Relaxed point defects in MgCd3S4 (Pmn21)

Each is one defect in a periodic cell, named by the atoms that it adds and removes. Nearby atoms may have rearranged, and its site needn't be the most stable one. Unless it was free, the lattice is the bulk crystal's, which may come from another functional.

Mg in place of one S atom (Cd18Mg7S23, charge -4), loosely relaxed in r2SCAN:
48
Lattice="0 7.1438 -6.6987 8.2514 0 -6.6987 -8.2514 -7.1438 -6.6987" pbc="T T T"
S -0.077 -1.177 -17.851
S 2.262 2.227 -17.576
Cd 0.018 1.278 -17.007
S -0.012 1.129 -14.475
S -1.986 -2.316 -14.363
S 2.048 -2.301 -14.368
S 4.074 1.217 -14.339
S -4.081 1.262 -14.288
S 0.028 -5.94 -14.138
S 6.12 4.741 -14.071
Cd -2.074 -4.675 -13.401
Mg 0.037 -1.141 -13.361
Cd -3.997 -1.105 -13.308
Cd 1.955 2.31 -13.343
Cd -1.936 2.361 -13.311
Cd -1.427 -2.07 -10.952
Cd 1.49 -2.115 -10.972
Cd -0.002 0.426 -10.993
S -2.193 -4.827 -10.912
S 4.149 -1.047 -10.879
S -4.078 -1.21 -10.814
S -2.065 2.375 -10.767
S 2.119 2.387 -10.793
S 6.1 2.356 -10.834
S 4.065 6.129 -10.847
Cd -6.24 -2.28 -10.208
Cd 6.143 4.827 -10.181
Mg -4.017 1.101 -10.111
Mg 4.071 1.2 -10.089
Mg -4.116 -5.885 -10.012
Cd 2.233 4.674 -9.894
Mg 0.047 -1.224 -8.698
S 4.138 1.205 -7.635
S 2.087 4.764 -7.338
S -1.835 -2.288 -7.178
S 1.773 -2.302 -7.112
S -0.003 0.876 -7.103
Mg -0.03 5.948 -6.902
Cd -6.135 -4.637 -6.654
Cd -4.081 -1.183 -6.725
Cd 3.975 -1.166 -6.7
Cd -2.078 2.26 -6.708
Cd 2.04 2.292 -6.687
Mg -0.065 -1.263 -5.857
S 2.116 2.353 -4.125
S -0.006 -1.236 -3.513
Cd -2.309 -2.45 -3.253
Cd -0.019 1.307 -3.289

Mg in place of one S atom (Cd18Mg7S23, charge +3, atomic moments summing to 0.3 μB), relaxed in r2SCAN:
48
Lattice="0 7.1438 -6.6987 8.2514 0 -6.6987 -8.2514 -7.1438 -6.6987" pbc="T T T"
S 0.047 -1.121 -17.557
Cd 0.208 1.321 -16.844
S -3.797 1.051 -14.429
S 0.071 1.308 -14.315
S 4.135 1.171 -14.184
S -1.83 -2.426 -14.103
S 6.346 4.771 -14.081
S 0.031 -5.903 -14.007
S 1.925 -2.455 -14.012
Mg 0.028 -0.911 -13.539
Cd -4.031 -1.269 -13.367
Cd 2.108 2.408 -13.304
Cd -1.984 2.459 -13.343
Mg 0.033 -3.651 -12.412
S -1.974 -4.701 -11.06
S -0.016 -1.366 -11.074
S 4.176 -1.253 -10.771
S -4.153 -1.123 -10.817
S -2.05 2.303 -10.815
S 2.143 2.275 -10.793
S 4.185 5.929 -10.797
S 6.159 2.299 -10.712
S -6.049 -4.833 -10.641
Mg -3.907 -6.035 -10.191
Cd -2.136 -2.381 -9.955
Cd -6.211 -2.348 -9.983
Mg 4.128 1.096 -10.047
Cd 0.056 1.153 -9.964
Cd 2.122 4.684 -9.951
Cd 6.265 4.74 -10.009
Cd 2.051 -2.2 -9.881
Mg -3.775 1.005 -9.825
Cd -5.931 -4.933 -7.741
S 3.9 1.04 -7.603
S -2.017 -2.309 -7.455
S 2.002 -2.359 -7.417
S -0.014 1.069 -7.431
S 2.068 4.78 -7.394
Cd 5.887 2.247 -6.98
Cd 4.184 -1.313 -6.626
Cd -4.137 -1.22 -6.596
Mg 0.005 -1.213 -6.583
Cd -2.03 2.36 -6.574
Cd 1.977 2.383 -6.576
Mg 0.081 5.969 -6.604
S 0.058 -1.274 -4.146
Cd -0.009 1.085 -3.301
Cd -1.985 -2.444 -3.211

Mg in place of one S atom (Cd18Mg7S23, charge -1, atomic moments summing to 0.4 μB), relaxed in r2SCAN:
48
Lattice="0 7.1438 -6.6987 8.2514 0 -6.6987 -8.2514 -7.1438 -6.6987" pbc="T T T"
S 0.071 -1.142 -17.675
Cd 0.334 1.069 -16.258
S 0 -5.982 -14.255
S -1.922 -2.3 -14.241
S 1.982 -2.225 -14.246
S 4.029 1.131 -14.18
S 6.301 4.856 -14.1
Cd 1.526 2.013 -13.703
Mg -0.002 -0.875 -13.576
Cd -4.032 -1.045 -13.528
Cd -2.046 -4.726 -13.398
Cd -1.407 1.267 -12.354
S 2.217 -4.817 -10.95
S 0.101 -1.159 -11.042
S 4.188 -1.145 -10.864
S -4.076 -1.035 -10.942
S 2.133 2.307 -10.945
S 6.15 2.363 -10.925
S 4.142 5.984 -10.915
S -2.075 -4.797 -10.774
Mg -4.201 -5.978 -10.257
Cd -2.01 -2.278 -10.182
Cd 2.119 -2.441 -10.075
Cd -6.129 -2.326 -10.1
Mg 4.147 1.211 -10.136
S -1.999 2.323 -10.124
Cd 2.104 4.674 -10.092
Cd 6.265 4.778 -10.124
Mg -4.132 1.199 -9.908
Cd 0.289 1.095 -9.754
Mg -1.96 -4.978 -8.159
S -4.24 -5.864 -7.837
S 4.152 1.205 -7.653
S -1.944 -2.536 -7.597
S 2.021 -2.517 -7.53
S 2.071 4.849 -7.533
S 0.086 1.007 -7.274
Cd -2.093 2.351 -6.856
Cd -6.22 -4.655 -6.776
Cd 4.075 -1.218 -6.768
Mg 0.042 -1.373 -6.714
Cd -4.027 -1.273 -6.736
Cd 2.125 2.443 -6.736
Mg 0.074 6.014 -6.702
S 0.045 -1.239 -4.267
S 2.094 2.41 -4.203
Cd -0.01 1.174 -3.425
Cd -2.01 -2.304 -3.259

Mg in place of one S atom (Cd18Mg7S23, charge -3, atomic moments summing to 0.4 μB), relaxed in r2SCAN:
48
Lattice="0 7.1438 -6.6987 8.2514 0 -6.6987 -8.2514 -7.1438 -6.6987" pbc="T T T"
S -0.002 -1.265 -17.826
S 2.261 2.193 -17.518
Cd 0.035 1.168 -16.974
S 2.114 -2.276 -14.454
S -0.016 1.171 -14.413
S -1.928 -2.276 -14.28
S 4.101 1.231 -14.338
S 0.063 -5.933 -14.117
S 6.119 4.77 -14.103
Cd -2.068 -4.691 -13.471
Cd 2.003 2.462 -13.502
Cd -4.014 -1.055 -13.408
Mg 0.13 -1.127 -13.428
Cd -1.976 2.447 -13.347
Cd 1.269 -2.263 -11.097
S -2.188 -4.98 -10.978
Cd 0.076 0.475 -10.953
S -3.908 -1.192 -10.906
S 2.134 2.399 -10.941
S 3.884 -1.167 -10.779
S 6.072 2.317 -10.783
S -2.017 2.365 -10.801
S 4.088 6.042 -10.81
Cd -1.5 -2.402 -10.591
Cd -6.07 -2.306 -10.283
Mg -3.964 1.106 -10.106
Mg 4.01 1.143 -10.112
Cd 6.197 4.787 -10.122
Mg -4.14 -5.95 -10.02
Cd 2.174 4.642 -9.912
Mg -0.087 -1.092 -8.645
S 4.126 1.222 -7.665
S -4.101 -5.816 -7.602
S 2.1 4.773 -7.367
S 1.776 -2.181 -7.248
S -1.861 -2.182 -7.052
S -0.027 0.936 -7.071
Mg -0.024 5.949 -6.895
Cd 4.004 -1.132 -6.678
Cd -2.093 2.331 -6.657
Cd 2.049 2.307 -6.703
Cd -6.155 -4.571 -6.607
Cd -4.139 -1.124 -6.619
Mg 0.01 -1.207 -5.835
S 2.131 2.327 -4.146
S -0.044 -1.231 -3.499
Cd -2.369 -2.44 -3.307
Cd -0.007 1.318 -3.265

Cd in place of one S atom (Cd19Mg6S23, charge +2), relaxed in r2SCAN:
48
Lattice="0 7.1438 -6.6987 8.2514 0 -6.6987 -8.2514 -7.1438 -6.6987" pbc="T T T"
S 0.003 -1.206 -17.376
Cd -0.006 1.357 -16.735
Mg 0.007 -1.21 -14.83
S -4.124 1.236 -14.312
S 4.131 1.218 -14.294
S -1.992 -2.349 -14.153
S 2.026 -2.335 -14.184
S 0.004 -6.08 -14.112
S -0.002 1.099 -14.136
S 6.265 4.794 -14.103
Cd -4.141 -1.146 -13.476
Cd -2.057 -4.795 -13.433
Cd -2.08 2.381 -13.385
Cd 2.083 2.368 -13.374
Cd 0.014 -1.157 -11.589
S -2.139 -4.766 -10.865
S 2.13 -4.761 -10.866
S -4.081 -1.053 -10.908
S 4.128 -1.134 -10.826
S 2.136 2.33 -10.826
S 6.145 2.263 -10.807
S -2.122 2.355 -10.835
S 4.089 6.014 -10.82
Cd -6.013 -2.462 -10.086
Cd 6.025 4.637 -10.055
Mg -4.13 -5.969 -10.044
Mg -4.124 1.217 -10.02
Mg 4.124 1.165 -9.999
Cd 2.037 4.76 -9.979
Cd -2.24 -2.44 -9.943
Cd 2.221 -2.447 -9.919
Cd 0 1.441 -9.905
S 4.115 1.191 -7.574
S -2 -2.339 -7.467
S 1.985 -2.353 -7.448
S 0.001 1.11 -7.449
S 1.977 4.793 -7.422
Cd -6.206 -4.769 -6.733
Mg -0.003 -1.192 -6.655
Cd 4.127 -1.179 -6.669
Cd -4.113 -1.136 -6.675
Cd 2.076 2.373 -6.659
Cd -2.063 2.374 -6.648
Mg 0 5.927 -6.54
S -0.007 -1.236 -4.225
S 2.109 2.301 -4.117
Cd -2.046 -2.371 -3.259
Cd 0.01 1.115 -3.269

Cd in place of one S atom (Cd19Mg6S23, charge +4), loosely relaxed in r2SCAN:
48
Lattice="0 7.1438 -6.6987 8.2514 0 -6.6987 -8.2514 -7.1438 -6.6987" pbc="T T T"
S -0.029 -1.193 -17.605
Cd 0.009 1.389 -16.951
Mg -0.013 -1.207 -15.269
S -4.095 1.278 -14.277
S 0.01 1.05 -14.151
S 4.117 1.224 -14.242
S 0.014 -6.01 -14.087
S 1.908 -2.225 -14.088
S 6.222 4.772 -14.115
S -1.851 -2.224 -14.013
Cd -2.06 -4.738 -13.458
Cd -4.135 -1.107 -13.484
Cd -2.059 2.37 -13.3
Cd 2.092 2.378 -13.314
Cd 0.089 -1.048 -12.611
S -2.17 -4.794 -10.874
S 2.194 -4.794 -10.87
S -4.043 -1.087 -10.891
S 4.102 -1.118 -10.789
S 2.094 2.238 -10.789
S -2.136 2.32 -10.779
S 4.067 5.99 -10.758
S 6.124 2.222 -10.723
Cd -6.06 -2.439 -10.359
Cd 6.012 4.61 -10.238
Mg -4.124 -6.008 -9.998
Mg -4.107 1.152 -9.954
Cd 2.044 4.678 -9.971
Mg 4.089 1.152 -9.902
Cd -2.545 -2.656 -9.723
Cd 2.557 -2.66 -9.686
Cd -0.032 1.724 -9.667
S 4.116 1.224 -7.495
S -2.023 -2.35 -7.359
S 2.035 4.767 -7.411
S 1.993 -2.347 -7.337
S -0.01 1.129 -7.303
Cd -6.178 -4.73 -6.753
Mg 0 5.932 -6.78
Mg -0.012 -1.185 -6.588
Cd -4.117 -1.104 -6.614
Cd 4.151 -1.139 -6.61
Cd -2.097 2.382 -6.568
Cd 2.081 2.369 -6.563
S 0.01 -1.263 -4.161
S 2.112 2.288 -4.019
Cd -2.069 -2.364 -3.276
Cd 0.005 1.088 -3.236

Cd in place of one S atom (Cd19Mg6S23, charge -2), relaxed in r2SCAN:
48
Lattice="0 7.1438 -6.6987 8.2514 0 -6.6987 -8.2514 -7.1438 -6.6987" pbc="T T T"
S -0.073 -1.206 -17.65
Cd -0.33 1.089 -16.404
Cd 1.764 2.365 -14.519
S -0.059 -6.058 -14.272
S 2.017 -2.352 -14.268
S -4.139 1.18 -14.349
S 4.093 1.192 -14.268
S 6.243 4.828 -14.166
S -2.001 -2.423 -14.066
S -0.246 0.885 -13.793
Cd -4.107 -1.15 -13.361
Cd -2.064 -4.858 -13.321
Cd -2.182 2.398 -13.278
Mg 0.054 -1.408 -13.146
S 2.14 2.315 -10.973
S 4.411 -0.898 -10.911
S -2.34 -4.748 -10.806
S -4.086 -0.917 -10.81
S 6.105 2.435 -10.838
Cd 1.668 -4.662 -10.726
S 0.275 -1.543 -10.735
S -1.918 2.348 -10.745
S 4.134 6.03 -10.713
Cd 0.204 0.951 -10.153
Mg -4.288 -5.921 -10.054
Cd -6.173 -2.233 -10.09
Cd 2.069 4.627 -10.078
Cd -2.032 -2.324 -10.05
Mg 4.09 1.321 -10.027
Mg -4.008 1.465 -9.975
Cd 6.207 4.778 -9.914
Cd 3.048 -2.633 -9.691
S 4.083 1.203 -7.574
S -2.007 -2.371 -7.469
S -0.064 1.139 -7.534
S 2.012 4.811 -7.481
S 2.034 -2.239 -7.277
Cd -4.158 -1.189 -6.72
Mg -0.019 -1.151 -6.699
Cd -2.126 2.404 -6.696
Cd 1.996 2.376 -6.705
Mg 0.005 5.978 -6.687
Cd -6.178 -4.807 -6.607
Cd 4.16 -1.151 -6.545
S 0.091 -1.167 -4.255
S 2.02 2.441 -4.154
Cd -0.081 1.197 -3.376
Cd -1.936 -2.356 -3.334

Cd in place of one S atom (Cd19Mg6S23, charge -4), loosely relaxed in r2SCAN:
48
Lattice="0 7.1438 -6.6987 8.2514 0 -6.6987 -8.2514 -7.1438 -6.6987" pbc="T T T"
S -0.219 -1.295 -17.753
Cd 2.133 1.972 -17.514
Cd -0.358 1.339 -16.848
Cd 1.963 2.328 -14.733
S 2.01 -2.173 -14.475
S -0.036 -6.079 -14.303
S -4.182 1.186 -14.348
S 4.295 1.159 -14.18
S 6.241 4.815 -14.169
S -1.967 -2.395 -14.119
S -0.191 1.009 -14.075
Cd -2.054 -4.852 -13.465
Mg 0.077 -1.247 -13.32
Cd -4.071 -1.115 -13.294
Cd -2.162 2.315 -13.301
S -2.568 -4.856 -11.002
S 2.158 2.319 -11.009
S 0.211 -1.275 -10.886
S 4.162 -1.087 -10.873
S -3.691 -1.271 -10.815
S -1.928 2.346 -10.752
S 6.074 2.308 -10.776
S 4.077 5.965 -10.745
Cd 0.193 1.119 -10.064
Mg 4.037 1.192 -10.083
Cd 2.033 4.605 -10.054
Mg -4.431 -5.998 -10.043
Cd -1.74 -2.664 -10.037
Cd 2.263 -2.639 -9.985
Cd -6.192 -0.679 -9.948
Mg -3.763 1.011 -9.933
Cd 6.171 4.704 -9.946
S 4.069 1.181 -7.639
S -1.963 -2.422 -7.466
S 0.025 1.119 -7.465
S 2.052 4.793 -7.478
S 2.023 -2.231 -7.321
Cd -4.142 -1.248 -6.72
Mg 0.026 5.957 -6.715
Cd -6.269 -4.552 -6.649
Mg -0.008 -1.197 -6.645
Cd 4.136 -1.158 -6.586
Cd -1.995 2.424 -6.606
Cd 2.08 2.382 -6.56
S -0.033 -1.283 -4.212
S 1.959 2.441 -4.088
Cd -0.024 1.129 -3.414
Cd -2.141 -2.399 -3.308

Cd in place of one S atom (Cd19Mg6S23, charge +1, atomic moments summing to 0.5 μB), loosely relaxed in r2SCAN:
48
Lattice="0 7.1438 -6.6987 8.2514 0 -6.6987 -8.2514 -7.1438 -6.6987" pbc="T T T"
S -0.037 -1.165 -17.36
Cd 0.032 1.423 -16.722
Mg -0.047 -1.193 -14.782
S -4.139 1.248 -14.253
S 4.137 1.21 -14.313
S -2.061 -2.372 -14.2
S 1.978 -2.329 -14.15
S 0.012 -6.074 -14.097
S -0.005 1.12 -14.137
S 6.258 4.802 -14.098
Cd -2.069 -4.806 -13.399
Cd -4.166 -1.142 -13.411
Cd 2.099 2.38 -13.396
Cd -2.074 2.406 -13.33
Cd -0.135 -1.269 -11.505
S -2.18 -4.858 -10.85
S 4.275 -1.149 -10.855
S -4.233 -1.024 -10.865
S 2.239 2.389 -10.854
S 2.141 -4.58 -10.789
S -1.978 2.234 -10.784
S 6.203 2.284 -10.844
S 4.064 6.031 -10.833
Cd -2.24 -2.424 -10.1
Mg 4.192 1.158 -10.06
Cd 5.995 4.649 -10.081
Mg -4.152 -5.985 -9.986
Cd -6.101 -2.476 -10.047
Cd 2.128 -2.099 -9.973
Cd 0.241 1.13 -9.972
Mg -4.118 1.276 -10.047
Cd 2.037 4.762 -9.963
S 4.12 1.192 -7.621
S -2.019 -2.365 -7.543
S 1.98 -2.344 -7.469
S 0.02 1.093 -7.462
S 1.959 4.787 -7.404
Cd -4.103 -1.159 -6.706
Mg -0.032 -1.216 -6.678
Cd 4.102 -1.17 -6.685
Cd -2.045 2.362 -6.698
Cd 2.082 2.354 -6.663
Cd -6.217 -4.751 -6.637
Mg -0.013 5.932 -6.516
S 0.004 -1.245 -4.235
S 2.111 2.293 -4.112
Cd -1.98 -2.482 -3.262
Cd 0.019 1.096 -3.261

Cd in place of one S atom (Cd19Mg6S23, charge +3, atomic moments summing to 0.5 μB), relaxed in r2SCAN:
48
Lattice="0 7.1438 -6.6987 8.2514 0 -6.6987 -8.2514 -7.1438 -6.6987" pbc="T T T"
S -0.018 -1.192 -17.479
Cd 0.003 1.381 -16.782
Mg -0.005 -1.195 -15.08
S 4.128 1.221 -14.27
S -4.111 1.255 -14.295
S 0.008 -6.049 -14.109
S -1.901 -2.282 -14.066
S 1.936 -2.27 -14.109
S 0.013 1.029 -14.094
S 6.244 4.785 -14.106
Cd -4.135 -1.129 -13.472
Cd -2.055 -4.774 -13.44
Cd -2.067 2.366 -13.342
Cd 2.096 2.376 -13.342
Cd 0.116 -1.13 -12.239
S -2.144 -4.782 -10.862
S 2.149 -4.773 -10.865
S -4.086 -1.066 -10.892
S 4.128 -1.116 -10.82
S -2.132 2.343 -10.81
S 2.126 2.302 -10.806
S 6.134 2.259 -10.765
S 4.081 5.999 -10.785
Cd -6.051 -2.451 -10.167
Cd 6.012 4.628 -10.072
Mg -4.129 -5.987 -10.024
Mg -4.119 1.196 -9.988
Mg 4.111 1.165 -9.95
Cd 2.032 4.733 -9.967
Cd -2.398 -2.54 -9.849
Cd 2.373 -2.529 -9.833
Cd -0.011 1.543 -9.825
S 4.115 1.204 -7.53
S -2.009 -2.355 -7.424
S 1.982 -2.353 -7.409
S -0.005 1.112 -7.399
S 2.007 4.782 -7.411
Cd -6.197 -4.757 -6.743
Cd -4.114 -1.124 -6.658
Mg -0.01 -1.19 -6.626
Cd 4.135 -1.169 -6.636
Cd -2.071 2.379 -6.61
Cd 2.072 2.37 -6.616
Mg -0.001 5.931 -6.648
S -0.004 -1.246 -4.201
S 2.109 2.299 -4.069
Cd -2.055 -2.368 -3.259
Cd 0.002 1.104 -3.261

Cd in place of one S atom (Cd19Mg6S23, charge -3, atomic moments summing to 0.4 μB), loosely relaxed in r2SCAN:
48
Lattice="0 7.1438 -6.6987 8.2514 0 -6.6987 -8.2514 -7.1438 -6.6987" pbc="T T T"
S -0.193 -1.515 -17.793
Cd 2.046 1.962 -17.474
Cd -0.378 0.898 -16.724
Cd 2.029 2.402 -14.665
S 1.998 -2.184 -14.437
S -4.133 1.214 -14.372
S -0.003 -6.059 -14.277
S 6.218 4.818 -14.185
S -1.97 -2.37 -14.137
S -0.154 1.053 -14.099
Cd -2.018 -4.818 -13.449
Cd -4.109 -1.121 -13.409
Mg 0.063 -1.226 -13.322
Cd -2.139 2.358 -13.32
S 2.167 2.317 -11.035
S -2.289 -4.865 -10.919
S -3.823 -1.267 -10.896
S 0.105 -1.227 -10.885
S 4.085 -1.131 -10.822
S 6.091 2.223 -10.781
S -1.974 2.359 -10.775
S 4.114 5.992 -10.756
Mg -4.297 -5.948 -10.083
Cd 0.186 1.179 -10.052
Mg 4.023 1.173 -10.057
Cd 2.041 4.627 -10.119
Cd -1.862 -2.552 -9.99
Cd 2.118 -2.605 -9.979
Cd 6.108 4.608 -9.962
Cd -6.211 -0.769 -9.934
Mg -3.75 0.978 -9.936
S 4.102 1.231 -7.609
S -3.956 1.154 -7.51
S 0.021 1.155 -7.472
S 2.033 4.798 -7.54
S -1.991 -2.367 -7.441
S 2.014 -2.179 -7.313
Mg 0.012 5.951 -6.759
Cd -4.184 -1.229 -6.659
Cd -6.2 -4.59 -6.646
Mg -0.02 -1.15 -6.634
Cd 4.143 -1.121 -6.6
Cd -2 2.441 -6.602
Cd 2.075 2.412 -6.574
S -0.041 -1.251 -4.207
S 2.065 2.457 -4.097
Cd 0.067 1.165 -3.399
Cd -2.14 -2.373 -3.318

One interstitial Mg atom (Cd36Mg13S48, charge +2), relaxed in r2SCAN:
97
Lattice="8.2514 7.1438 -6.6987 -8.2514 7.1438 -6.6987 0 14.2876 6.6987" pbc="T T T"
S -0.006 13.081 -10.916
Cd -2.111 11.855 -10.159
Cd 2.073 11.924 -10.036
Cd 0.028 15.464 -10.039
S -4.153 8.298 -7.608
S 4.103 8.382 -7.632
S -2.151 11.806 -7.595
S -4.099 15.51 -7.648
S -2.017 19.069 -7.566
S 2.02 19.312 -7.627
S 0.024 8.279 -7.527
S 4.035 15.442 -7.523
S -0.015 22.59 -7.519
S 2.014 12.087 -7.406
S 0.109 15.345 -7.416
Mg -0.241 12.955 -6.872
Cd 4.417 12.95 -6.907
Cd 2.056 17.001 -6.905
Cd -4.147 13.137 -6.764
Mg -0.056 20.293 -6.753
Cd -2.087 9.415 -6.694
Cd 6.225 9.402 -6.703
Cd -6.178 9.503 -6.673
Cd 2.054 9.573 -6.715
Cd -2.038 16.661 -6.717
Mg 0.012 27.349 -6.679
Mg 2.074 14.288 -5.634
S 0.11 13.138 -4.401
S 0.039 5.928 -4.322
S 4.017 13.223 -4.307
S 2.111 16.495 -4.313
S -0.004 20.187 -4.314
S 4.108 6.025 -4.208
S 2.119 9.47 -4.172
S -4.064 13.222 -4.215
S -6.131 16.642 -4.179
S -2.126 16.671 -4.177
S 6.142 16.667 -4.173
S -4.136 20.307 -4.163
S 4.134 20.292 -4.2
S -2.126 23.724 -4.185
S -4.105 6.035 -4.097
S -6.121 9.533 -4.102
S -2.119 9.494 -4.14
S 6.145 9.483 -4.15
S 2.12 23.796 -4.12
Cd -2.015 4.715 -3.486
Cd -6.18 12.006 -3.498
Cd 2.078 4.746 -3.364
Cd -0.004 8.284 -3.388
Mg 4.132 8.315 -3.388
Cd -2.066 11.909 -3.399
Cd 6.193 11.898 -3.405
Mg -4.129 15.52 -3.375
Mg 4.189 15.513 -3.352
Cd 2.07 19.056 -3.422
Mg -4.135 22.608 -3.355
Cd 0.002 22.578 -3.387
Mg 4.124 22.611 -3.379
Mg -4.131 8.348 -3.321
Cd 2.065 11.809 -3.291
Cd -0.091 15.499 -3.304
Cd -6.185 19.046 -3.33
Cd -2.081 19.082 -3.327
Cd 6.205 19.076 -3.331
S -1.832 4.653 -0.915
S -1.984 11.917 -0.864
S -4.105 15.545 -0.939
S 4.116 15.464 -0.944
S 2.007 19.026 -0.888
S 0.046 1.065 -0.799
S 2.024 4.766 -0.812
S -0.019 8.258 -0.842
S 2.013 11.925 -0.801
S 0.014 15.372 -0.813
S -6.241 19.061 -0.781
S -1.994 19.099 -0.788
S 6.23 19.104 -0.789
Mg 0.051 5.955 -0.058
Mg 0.041 20.241 -0.064
Cd 4.081 20.269 -0.06
Cd -2.064 9.511 -0.011
Cd 2.057 9.494 -0.021
Mg 0.005 13.067 -0.005
Cd 4.134 13.103 0.004
Cd -4.035 13.186 -0.044
Cd 2.071 16.643 0.002
Cd -6.189 16.653 0.021
Cd -2.029 16.68 -0.019
Cd 6.161 16.681 -0.031
Cd -4.137 20.225 0.032
S -0.052 5.987 2.377
S 0.012 13.067 2.426
S -2.104 16.578 2.522
S 2.125 16.625 2.536
Cd 0.009 8.36 3.339
Cd 0.024 15.439 3.349

One interstitial Cd atom (Cd37Mg12S48, charge +2), relaxed in r2SCAN:
97
Lattice="8.2514 7.1438 -6.6987 -8.2514 7.1438 -6.6987 0 14.2876 6.6987" pbc="T T T"
S -0.014 13.074 -10.936
Cd -2.057 11.872 -10.027
Cd 2.054 11.907 -10.037
Cd -0.025 15.456 -10.039
S -4.157 15.485 -7.651
S -4.137 8.343 -7.586
S 4.151 8.337 -7.644
S 4.123 15.494 -7.584
S -0.049 8.237 -7.533
S -2.014 11.94 -7.472
S 1.987 11.92 -7.468
S -0.02 15.393 -7.468
S -1.996 19.097 -7.531
S 2.008 19.056 -7.495
S 0.008 22.526 -7.514
Cd 2.045 9.464 -6.825
Cd -2.101 16.673 -6.799
Cd -6.204 9.509 -6.672
Cd -2.077 9.523 -6.691
Cd 6.185 9.521 -6.683
Cd -4.148 13.104 -6.712
Mg -0.009 13.083 -6.696
Cd 4.094 13.112 -6.717
Cd 2.047 16.65 -6.712
Mg 0.017 20.22 -6.716
Mg -0.006 27.369 -6.68
S -0.032 5.867 -4.267
S 2.093 9.281 -4.256
S 0.013 20.187 -4.279
S 4.136 5.972 -4.152
S 0.053 13.112 -4.205
S -4.14 13.177 -4.16
S -6.136 16.678 -4.186
S -2.287 16.75 -4.239
S 6.289 16.732 -4.23
S 4.113 20.286 -4.167
S -2.131 23.749 -4.167
S -4.132 6.023 -4.122
S -6.153 9.478 -4.122
S -2.135 9.507 -4.138
S 6.107 9.509 -4.132
S 4.022 13.232 -4.093
S 2.117 16.544 -4.095
S -4.154 20.344 -4.122
S 2.115 23.772 -4.136
Cd 2.046 11.594 -3.53
Cd -0.262 15.603 -3.546
Mg 4.354 15.626 -3.496
Cd -0.079 8.231 -3.38
Mg 4.145 8.271 -3.385
Cd -6.197 11.893 -3.358
Cd -2.087 11.922 -3.366
Cd 6.154 11.931 -3.375
Mg -4.184 15.474 -3.368
Cd -0.002 22.577 -3.381
Mg 4.123 22.603 -3.383
Cd -2.099 4.723 -3.326
Cd 2.056 4.779 -3.318
Mg -4.14 8.338 -3.344
Cd 2.068 19.032 -3.343
Cd -6.2 19.06 -3.303
Cd -2.074 19.133 -3.324
Cd 6.209 19.121 -3.344
Mg -4.135 22.647 -3.32
Cd 2.063 14.283 -2.267
S 4.072 15.478 -0.993
S 2.017 11.998 -0.885
S 0.063 15.381 -0.895
S -4.126 15.477 -0.932
S -0.014 1.103 -0.773
S -2.038 4.797 -0.769
S 1.988 4.781 -0.777
S 0 8.25 -0.838
S -2.016 11.96 -0.826
S -6.247 19.071 -0.77
S -2.01 19.072 -0.795
S 2.006 19.116 -0.807
S 6.237 19.072 -0.805
Cd -2.042 9.542 -0.083
Mg -0.014 5.941 -0.01
Cd 2.047 9.474 -0.017
Cd -4.141 13.104 -0.012
Mg -0.053 13.067 0.036
Cd -6.186 16.657 0.017
Cd -2.108 16.68 -0.002
Cd 6.252 16.684 0.003
Mg -0.015 20.238 -0.002
Cd -4.131 20.257 0.029
Cd 4.136 20.272 0.005
Cd 4.218 13.087 0.084
Cd 2.062 16.781 0.091
S -0.02 5.934 2.433
S 0.025 13.114 2.441
S -2.112 16.603 2.527
S 2.112 16.644 2.585
Cd 0.056 8.298 3.339
Cd -0.002 15.474 3.392
